Relaxed structures: amorphous Al63Si37 oxynitride with 47% N

A learned potential made each cell by melting and quenching, and DFT then relaxed it at 0 K.

A cell of the glass, with its volume free (Al26N26O30Si15), relaxed in r2SCAN+rVV10:
97
Lattice="10.2183 0 0 0 10.2183 0 0 0 10.2183" pbc="T T T"
O 6.161 2.286 0.008
O 2.741 1.386 0.453
Al 5.381 3.756 0.462
Al 5.492 6.216 0.503
O 9.655 5.286 0.83
Al 0.362 8.942 0.754
Al 9.463 3.48 1.001
O 3.866 6.668 1.027
O 0.694 2.473 1.142
O 1.253 7.393 1.084
Al 2.614 5.41 1.195
N 8.958 8.232 1.244
O 4.191 9.591 1.205
N 3.649 3.738 1.297
Al 2.956 8.212 1.25
N 6.725 10.16 1.388
O 6.206 4.947 1.603
Si 1.646 1.269 1.784
N 1.433 9.84 1.913
Al 9.994 6.597 2.03
Si 8.155 9.45 2.174
Si 5.246 0.045 2.284
O 9.102 0.557 2.29
O 8.277 3.236 2.255
O 4.742 1.596 2.525
O 1.633 5.418 2.623
Si 3.72 2.862 2.805
Al 7.444 4.742 2.891
N 8.517 6.123 3.149
O 3.097 8.106 3.133
Al 8.347 1.771 3.297
N 2.204 2.023 3.322
Al 1.508 8.853 3.444
N 5.316 9.346 3.705
N 0.387 7.454 3.777
N 8.007 8.845 3.841
O 4.072 3.834 4.015
O 6.95 1.093 4.081
Si 1.357 5.959 4.133
O 5.193 6.585 4.086
Si 8.846 7.345 4.24
Si 4.391 7.991 4.217
O 6.765 4.131 4.442
Al 0.787 3.036 4.537
Si 6.744 9.783 4.597
N 9.265 2.306 4.735
Al 5.179 4.968 4.711
N 0.467 4.749 4.824
O 1.46 9.784 4.894
Al 2.554 1.001 5.031
O 2.584 6.327 5.083
O 3.981 8.371 5.731
Al 7.694 3.351 5.871
N 1.278 1.981 6.043
N 9.125 7.258 5.972
Al 0.195 8.772 6.071
Si 9.815 1.562 6.195
O 6.512 9.752 6.2
N 3.991 1.512 6.257
Al 9.872 5.405 6.268
O 5.008 4.75 6.485
Al 2.862 7.286 6.531
O 8.152 4.945 6.615
N 9.506 0.01 6.793
Al 5.612 0.789 7.015
O 9.037 2.629 7.147
Al 4.695 3.123 7.081
N 6.456 2.5 7.201
Al 7.842 6.613 7.233
N 1.485 8.227 7.184
Al 2.502 1.853 7.367
N 6.081 7.017 7.494
N 0.608 5.127 7.775
Si 5.006 5.773 7.892
N 3.342 6.153 7.888
O 2.506 0.403 8.333
N 3.076 3.316 8.297
Si 2.226 4.948 8.31
Si 9.035 9.988 8.426
Al 7.894 2.599 8.483
Al 6.137 8.49 8.532
O 7.969 8.664 8.538
Si 1.656 9.166 8.505
N 5.426 -0.001 8.899
O 8.796 6.296 8.925
N 8.118 0.939 9.236
N 5.403 4.978 9.335
Si 10.026 5.105 9.313
N 0.205 9.528 9.292
O 9.028 3.65 9.493
O 2.768 8.716 9.681
Al 3.696 0.056 9.773
Si 6.653 0.732 10.05
N 1.628 4.775 9.956
Al 8.151 7.557 9.988
Al 2.497 3.105 10.153
O 6.394 7.61 10.194

A cell of the glass, with its volume free (Al27N27O30Si15), relaxed in r2SCAN+rVV10:
99
Lattice="10.3222 0 0 0 10.3222 0 0 0 10.3222" pbc="T T T"
O 7.455 0.284 0.025
O 10.099 3.496 0.016
Al 6.437 9.202 0.08
N 2.299 9 0.238
O 7.596 3.263 0.329
O 5.189 4.35 0.283
Al 1.348 7.468 0.331
Al 3.625 5.255 0.828
N 2.498 3.562 0.879
O 8.187 5.895 1.125
O 9.658 1.191 1.239
Al 6.442 5.165 1.352
O 5.071 6.525 1.429
Al 9.065 3.001 1.58
O 0.578 6.894 1.821
N 5.766 9.246 1.82
Si 2.481 9.583 1.784
N 3.424 0.605 1.914
Al 3.556 2.398 2.013
O 8.696 9.188 2.187
N 5.398 2.052 2.381
Al 9.474 5.952 2.382
Si 9.868 10.285 2.399
Si 5.014 0.37 2.479
Al 1.691 4.178 2.46
O 10.226 4.31 2.486
O 2.746 5.623 2.475
Si 5.057 7.81 2.477
N 1.04 9.595 2.636
N 3.359 8.32 2.941
N 8.163 2.345 3.037
N 6.499 4.584 3.07
Al 1.934 7.052 3.059
Si 6.593 2.906 3.306
O 2.8 3.217 3.449
Al 7.715 8.37 3.359
N 6.093 7.477 3.828
N 8.692 6.725 3.896
O 9.775 0.467 3.991
N 4.819 10.193 4.24
Al 6.934 5.818 4.324
Al 8.142 1.15 4.395
Al 0.672 9.376 4.493
N 1.149 7.424 4.577
Si 3.471 9.109 4.562
O 7.434 9.681 4.624
N 6.437 2.167 4.948
Al 3.308 3.711 5.137
Si 9.929 7.104 5.081
Al 5.842 8.773 5.3
Si 5.07 1.195 5.373
N 2.175 9.886 5.422
O 9.625 8.698 5.535
O 1.724 4.279 5.708
N 3.658 2.003 5.751
N 4.569 4.865 5.782
N 4.119 8.148 5.825
O 7.4 5.158 5.978
O 8.439 0.971 6.285
Al 8.189 9.383 6.344
Si 2.514 0.99 6.446
O 9.799 6.189 6.409
Al 4.034 6.415 6.557
O 6.913 8.147 6.592
N 5.767 0.474 6.801
N 1.107 1.804 6.811
Al 6.89 1.939 6.797
Si 1.017 3.54 6.94
N 9.558 3.554 7.001
Al 5.936 4.698 7.038
Si 8.76 5.072 6.979
Al 2.624 8.701 7.006
Al 9.714 1.723 7.226
O 2.526 6.924 7.441
N 3.226 0.083 7.797
O 5.383 6.257 7.818
O 8.814 9.194 7.94
N 6.68 3.245 8.026
O 1.132 9.217 7.987
Al 6.248 7.744 8.233
Si 4.888 0.239 8.299
N 1.586 4.128 8.46
N 8.319 5.31 8.562
Al 1.612 5.95 8.6
Si 10.103 8.68 8.699
O 9.059 1.649 8.876
N 5.329 9.107 8.976
Al 8.556 3.547 9.088
N 0.083 7.111 9.313
Al 2.077 10.292 9.28
O 4.994 1.485 9.384
O 1.514 1.558 9.677
O 7.324 7.723 9.729
Al 5.96 2.899 9.751
Al 8.617 6.525 9.794
Si 1.401 3.157 9.901
O 10.001 9.663 10.019
Si 8.974 0.587 10.125
O 2.507 6.2 10.134

A cell of the glass, with its volume free (Al26N28O31Si17), relaxed in r2SCAN+rVV10:
102
Lattice="10.3763 0 0 0 10.3763 0 0 0 10.3763" pbc="T T T"
Al 4.179 4.125 0.034
Si 0.352 5.91 0.039
N 7.346 8.222 0.04
Si 6.108 9.38 0.013
N 5.777 3.308 0.16
Al 7.492 3.966 0.229
Al 8.995 8.827 0.682
O 9.368 1.102 1.238
Al 7.087 6.629 1.183
N 2.83 7.93 1.295
Si 1.604 9.213 1.316
O 3.107 3.964 1.381
O 0.131 8.618 1.447
O 5.312 9.738 1.474
Al 5.141 1.212 1.64
N 0.518 5.657 1.696
N 7.936 4.386 1.985
O 5.643 7.096 1.959
Al 4.476 8.316 2.172
O 8.028 9.516 2.176
Al 2.048 6.413 2.337
O 1.093 2.487 2.424
N 6.678 1.807 2.547
Si 2.644 2.864 2.492
O 8.368 6.928 2.468
Al 0.112 1.101 2.6
N 3.598 1.402 2.624
Al 9.37 5.388 2.677
N 1.459 10.005 2.91
Si 7.717 0.577 3.047
Si 6.91 3.456 3.005
O 5.44 4.191 3.066
O 3.586 6.156 3.466
Al 7.824 8.258 3.546
Si 2.97 0.157 3.613
O 1.513 7.215 3.796
N 4.025 9.131 3.795
N 9.213 0.93 3.889
N 2.915 3.636 4.022
Si 4.239 4.717 4.003
Al 0.699 8.697 4.174
N 7.071 10.034 4.406
O 9.689 5.002 4.513
O 7.446 3.545 4.59
Al 3.135 7.635 4.661
O 6.575 7.57 4.693
N 9.316 8.546 4.763
Al 5.559 9.082 4.961
Si 8.664 10.212 5.092
N 2.377 0.781 5.163
Si 2.614 2.513 5.308
Si 8.446 4.382 5.521
O 4.827 5.053 5.494
O 1.044 2.926 5.666
N 1.938 8.642 5.714
Al 5.949 6.403 5.945
O 4.452 7.542 5.896
O 7.769 5.825 6.04
Al 0.587 4.712 6.072
Al 9.012 7.229 6.113
N 3.9 2.57 6.328
Si 2.04 10.128 6.538
N 9.037 0.463 6.597
Al 10.136 1.984 6.585
O 0.229 6.5 6.593
O 5.205 9.808 6.554
N 9.347 3.698 6.776
Al 4.664 1.094 6.963
O 2.208 4.927 6.953
Al 4.009 4.132 7.163
Al 1.411 7.725 7.237
N 8.548 8.168 7.58
Al 4.628 8.366 7.58
O 3.15 0.245 7.731
N 0.778 9.577 7.737
O 5.57 4.614 7.819
O 5.941 7.053 7.787
Si 9.321 9.633 7.775
O 5.823 1.731 8.027
O 2.974 7.702 8.105
N 0.492 1.857 8.32
Al 9.653 3.277 8.671
Al 1.831 4.727 8.721
O 3.305 3.835 8.912
Si 5.859 5.766 8.87
Si 0.674 0.375 9.129
Al 8.163 7.214 9.088
N 0.139 4.654 9.328
N 4.699 8.934 9.437
N 9.382 10.164 9.484
Al 3.48 10.366 9.521
Si 5.921 1.903 9.594
N 8.265 2.645 9.611
N 7.285 5.677 9.793
O 1.915 6.246 9.789
O 4.553 5.95 9.904
Al 3.361 7.375 9.88
O 9.684 7.145 10.014
N 6.843 0.563 10.226
Si 8.48 1.117 10.248
O 4.407 1.284 10.246
N 1.825 10.233 10.307

A cell of the glass, with its volume free (Al26N26O30Si15), relaxed in r2SCAN+rVV10:
97
Lattice="10.2509 0 0 0 10.2509 0 0 0 10.2509" pbc="T T T"
N 5.453 1.419 0.121
N 9.71 6.404 0.11
Al 6.262 7.804 0.088
Al 3.317 8.286 0.107
N 4.95 8.991 0.282
Al 4.36 5.463 0.426
Al 8.318 2.414 0.566
N 1.589 2.881 0.608
O 7.066 3.567 0.587
Si 5.557 3.029 0.757
O 7.696 8.41 1.033
Si 4.821 0.132 1.198
O 5.831 6.253 1.163
Si 8.973 7.328 1.332
O 10.212 8.402 1.54
N 3.137 0.281 1.586
N 3.043 5.248 1.605
O 8.367 0.987 1.658
Si 2.151 1.634 1.696
O 2.459 7.845 1.8
O 0.75 0.714 1.914
O 9.354 3.27 1.855
Si 1.944 4.001 1.901
Al 1.418 9.327 2.201
Al 7.605 9.751 2.246
O 5.136 3.014 2.289
N 8.239 6.329 2.464
Si 2.26 6.366 2.532
N 5.867 0.007 2.579
Al 9.731 1.67 2.601
Al 9.288 4.851 2.635
Si 6.533 6.13 2.682
N 0.883 5.342 2.894
N 2.287 2.765 3.013
N 5.782 7.448 3.565
N 6.46 4.843 3.761
N 8.379 9.198 3.865
Al 5.685 3.143 3.953
O 3.032 6.66 3.981
Si 4.237 7.72 4.028
O 1.099 9.314 4.024
Si 5.176 0.072 4.119
O 4.619 1.564 4.343
N 9.707 1.75 4.364
N 9.019 4.604 4.544
N 3.84 9.254 4.455
O 7.252 2.252 4.607
Al 3.114 2.566 4.619
Al 0.488 5.39 4.795
Al 7.033 8.205 4.763
Al 9.863 8.822 4.948
Al 8.015 0.481 4.982
Si 8.735 2.971 4.968
Si 7.449 5.292 5.086
Al 2.297 9.841 5.238
O 4.455 3.683 5.268
O 0.324 7.115 5.341
N 6.311 9.888 5.389
N 2.187 1.368 5.69
O 1.397 4.238 5.767
N 7.491 6.802 5.841
Al 0.273 1.444 6.077
O 7.029 4.217 6.304
N 9.258 10.245 6.316
O 9.158 2.761 6.559
O 1.566 9.135 6.774
Al 5.143 3.96 6.9
Al 1.264 7.367 6.893
N 2.571 6.172 7.128
Al 5.551 9.652 7.052
O 4.627 8.254 7.152
Si 1.99 4.611 7.289
Al 2.897 1.72 7.374
O 3.267 3.482 7.531
O 5.373 5.561 7.589
Al 7.055 6.287 7.584
O 4.467 0.847 7.719
Al 8.021 3.358 7.849
Al 4.103 6.775 7.84
O 6.193 2.771 7.99
O 10.247 6.977 8.034
O 6.802 0.207 8.177
Al 8.68 0.338 8.153
N 1.35 1.305 8.223
O 8.34 5.089 8.292
N 0.732 4.374 8.478
Si 1.104 9.884 8.469
Si 5.719 1.365 8.721
O 6.915 7.451 8.814
Si 9.841 5.606 8.853
N 9.791 9.545 9.023
N 8.899 2.167 9.088
Al 0.593 2.665 9.268
N 1.918 8.725 9.386
O 3.924 6.754 9.612
Al 0.223 8.024 9.707
O 4.65 3.927 10.03

A cell of the glass, with its volume free (Al27N27O30Si15), relaxed in r2SCAN+rVV10:
99
Lattice="10.2292 0 0 0 10.2292 0 0 0 10.2292" pbc="T T T"
Al 4.102 0.399 0.001
N 9.671 1.931 0.263
O 0.138 4.869 0.517
N 7.189 5.076 0.537
N 4.106 6.85 0.534
Al 6.346 3.446 0.645
Si 5.541 7.917 0.663
O 5.189 9.484 0.73
N 0.737 9.667 0.702
Si 9.337 9.146 0.951
Si 3.087 2.703 1.077
O 4.608 3.332 1.066
O 9.53 7.548 1.11
Al 0.493 3.239 1.154
N 3.17 1.022 1.654
Al 0.112 6.158 1.694
Al 8.736 1.506 1.773
O 7.187 2.393 1.866
Al 2.069 9.746 2.016
Al 7.392 5.961 2.071
Si 3.345 6.867 2.066
N 6.491 7.58 2.067
N 2.061 3.42 2.19
O 1.799 6.206 2.331
N 8.597 9.959 2.254
O 3.147 8.417 2.367
N 9.601 2.882 2.908
O 9.09 5.842 2.951
Al 7.296 8.922 3.019
O 6.679 4.605 3.196
Al 2.419 4.72 3.337
N 4.095 5.782 3.302
Al 7.785 3.13 3.379
Al 3.119 1.708 3.458
O 1.266 9.398 3.747
Si 5.143 4.433 3.792
N 4.14 3.101 4.066
O 1.521 1.66 4.237
Si 0.472 2.88 4.243
N 3.831 0.26 4.432
N 8.282 8.076 4.401
O 7.556 1.984 4.622
Al 9.2 6.409 4.646
Al 9.955 8.961 4.633
N 1.245 4.363 4.699
Si 2.58 9.46 4.843
O 6.406 9.644 4.794
Al 4.289 6.632 4.982
O 3.066 7.894 5.019
N 5.477 4.502 5.513
Si 5.096 0.24 5.558
Si 7.118 8.36 5.636
O 9.842 2.779 5.739
N 0.222 7.436 5.683
Si 4.51 3.022 5.8
N 8.331 5.327 5.846
N 5.947 7.055 5.767
O 9.699 0.049 5.865
Al 8.564 1.534 5.919
O 3.061 5.723 5.867
Si 2.08 4.449 6.236
Si 6.691 5.462 6.193
N 5.389 1.692 6.368
Al 1.966 7.072 6.394
N 2.046 9.641 6.445
Al 9.625 4.304 6.685
O 4.845 9.314 6.736
N 3.101 3.204 6.766
Si 0.597 10.11 7.122
N 7.803 8.511 7.182
N 0.977 5.227 7.292
Al 9.408 7.546 7.311
O 7.968 1.614 7.525
Al 5.399 7.286 7.667
Al 3.374 9.261 7.704
O 6.378 5.602 7.811
N 3.528 7.358 7.919
O 0.425 1.112 8.098
Al 6.114 1.631 8.143
O 0.323 8.722 8.095
O 9.316 3.896 8.374
Al 3.258 3.109 8.624
O 6.242 0.002 8.7
O 9.066 6.452 8.669
Si 7.272 9.044 8.765
O 4.461 1.8 9.037
Al 8.646 2.401 9.006
O 3.471 4.833 9.021
Al 0.192 5.266 9.008
Al 7.395 6.002 9.27
Si 3.227 6.37 9.334
N 6.36 7.657 9.322
N 2.714 9.845 9.275
O 6.899 2.681 9.386
Al 1.411 8.582 9.582
O 1.603 6.784 9.65
Al 1.045 1.076 9.774
O 8.504 9.354 9.772
N 2.042 2.645 9.928

A cell of the glass, with its volume free (Al26N26O30Si15), relaxed in r2SCAN+rVV10:
97
Lattice="10.302 0 0 0 10.302 0 0 0 10.302" pbc="T T T"
Al 9.852 7.669 0.014
O 9.636 9.441 0.106
Al 3.87 1.636 0.182
N 5.263 5.903 0.228
N 1.942 5 0.482
Si 0.5 0.361 0.601
Si 5.594 4.318 0.791
Si 0.17 4.676 0.764
Si 6.098 9.875 1.018
O 10.133 6.269 1.069
O 5.46 8.42 1.078
Al 1.836 6.787 1.181
O 4.901 0.656 1.294
O 2.597 2.277 1.313
O 7.109 4.25 1.302
O 1.77 10.075 1.441
Si 5.047 6.955 1.476
N 9.907 1.216 1.747
Al 2.854 3.957 1.796
O 3.452 6.988 2.006
O 4.593 4.226 2.203
N 9.808 4.114 2.304
O 6.972 10.19 2.35
Al 8.637 0.288 2.809
Al 2.222 1.005 2.773
Al 7.933 4.679 2.77
O 5.899 6.485 2.835
Si 9.917 2.467 2.91
O 1.108 7.197 2.87
N 2.094 4.854 3.246
Al 5.1 0.582 3.303
Al 0.111 5.673 3.311
O 9.318 9.046 3.385
O 3.699 1.533 3.519
O 8.677 6.228 3.482
N 8.551 1.905 3.713
Al 2.862 6.505 3.697
Al 5.296 4.83 3.774
N 4.653 9.11 3.856
N 1.001 2.411 4.005
N 6.826 3.985 4.101
Al 0.746 8.546 4.073
Al 5.457 7.501 4.263
N 1.803 10.061 4.254
Al 8.537 7.771 4.427
Si 7.267 2.432 4.638
Si 1.621 3.921 4.588
N 6.124 1.106 4.818
N 4.371 6.061 4.837
O 2.399 7.748 4.86
Si 3.225 9.229 4.881
O 0.369 5.029 5.041
O 6.907 8.21 5.029
Al 1.035 1.045 5.347
N 10.061 7.776 5.51
Al 5.787 9.671 5.581
N 2.712 3.948 5.844
N 9.751 0.482 6.08
N 4.045 9.513 6.289
N 7.591 2.55 6.376
Al 3.421 5.588 6.431
Al 0.148 6.188 6.453
Al 5.961 1.617 6.666
Al 10.073 9.13 6.772
N 2.03 1.39 6.857
Si 8.936 1.62 6.975
Si 2.962 2.764 7.016
N 4.628 2.602 7.34
N 8.828 5.834 7.257
O 6.145 10.268 7.344
O 9.773 3.051 7.37
Al 8.177 4.125 7.39
N 1.797 6.292 7.559
O 8.677 8.647 7.825
N 1.358 9.161 7.788
O 6.43 7.197 7.934
Al 4.537 9.556 8.011
N 4.196 5.173 8.1
Si 8.018 7.057 8.112
Si 1.933 0.409 8.257
O 2.137 3.404 8.42
Si 5.178 3.762 8.449
O 6.74 4.174 8.378
Si 2.179 7.815 8.406
O 8.574 1.116 8.464
Al 0.486 2.747 8.805
Al 5.054 6.652 8.849
N 3.823 7.999 8.759
Al 2.487 5.05 8.927
O 3.504 0.491 9.026
Al 8.3 9.873 9.12
N 0.933 1.116 9.445
O 8.371 7.104 9.698
O 9.946 3.887 9.81
O 6.801 9.984 9.922
O 1.352 7.628 9.961
N 4.86 3.177 10.054
